Relaxed point defects in Co (P4132)

Each is one defect in a periodic cell, named by the atoms that it adds and removes. Nearby atoms may have rearranged, and its site needn't be the most stable one. Unless it was free, the lattice is the bulk crystal's, which may come from another functional.

Pd in place of one Co atom (Co79Pd, net moment 145.2 μB), relaxed in r2SCAN:
80
Lattice="6.0203 -6.0203 -6.0203 6.0203 6.0203 -6.0203 6.0203 6.0203 6.0203" pbc="T T T"
Co 10.785 -0.325 -9.848
Pd 12.796 1.219 -9.317
Co 8.699 -0.332 -8.691
Co 9.813 1.814 -8.717
Co 13.839 3.369 -8.19
Co 10.191 -1.847 -7.874
Co 16.218 4.18 -7.858
Co 7.875 1.174 -7.186
Co 11.753 2.346 -7.169
Co 10.263 0.325 -6.8
Co 9.373 2.679 -6.356
Co 8.334 -1.181 -6.309
Co 8.238 4.797 -6.346
Co 14.323 4.844 -6.291
Co 6.378 0.327 -5.68
Co 11.274 4.243 -5.694
Co 7.206 -3.267 -5.4
Co 13.251 2.725 -5.264
Co 7.243 2.677 -5.236
Co 4.871 1.838 -4.863
Co 10.879 1.848 -4.851
Co 8.743 0.741 -4.824
Co 8.785 6.71 -4.84
Co 14.72 6.828 -4.801
Co 9.306 -2.288 -4.191
Co 7.192 -1.176 -4.177
Co 15.354 3.735 -4.198
Co 9.353 3.802 -4.229
Co 7.19 4.838 -4.176
Co 13.219 4.864 -4.168
Co 4.813 -0.291 -3.768
Co 10.827 -0.309 -3.779
Co 10.871 5.734 -3.712
Co 5.646 -2.599 -3.36
Co 5.677 3.339 -3.359
Co 11.71 3.353 -3.355
Co 6.761 1.182 -3.306
Co 12.805 1.206 -3.333
Co 12.793 7.233 -3.301
Co 8.693 -0.334 -2.669
Co 3.773 1.801 -2.709
Co 9.788 1.805 -2.711
Co 9.76 7.836 -2.704
Co 8.712 5.662 -2.645
Co 7.852 3.275 -2.301
Co 13.851 9.336 -2.269
Co 13.844 3.319 -2.237
Co 4.162 -1.827 -1.835
Co 6.323 -0.75 -1.792
Co 10.214 4.162 -1.847
Co 6.345 5.134 -1.763
Co 12.371 5.256 -1.795
Co 1.856 1.156 -1.178
Co 7.862 1.161 -1.163
Co 11.722 2.215 -1.24
Co 5.729 2.283 -1.194
Co 11.745 8.273 -1.198
Co 7.907 7.177 -1.094
Co 4.216 0.313 -0.771
Co 10.264 6.323 -0.758
Co 10.219 0.29 -0.716
Co 9.359 2.67 -0.355
Co 3.361 2.662 -0.343
Co 8.32 4.819 -0.29
Co 9.391 8.701 -0.323
Co 0.341 0.341 0.322
Co 6.355 0.347 0.347
Co 5.218 4.227 0.323
Co 11.254 4.224 0.301
Co 6.36 6.359 0.327
Co 11.328 10.215 0.283
Co 7.202 2.72 0.742
Co 10.859 1.87 1.147
Co 4.854 1.846 1.171
Co 8.739 6.772 1.217
Co 9.31 3.757 1.807
Co 7.175 4.857 1.831
Co 5.677 3.35 2.679
Co 8.682 5.674 3.343
Co 6.307 5.299 4.182
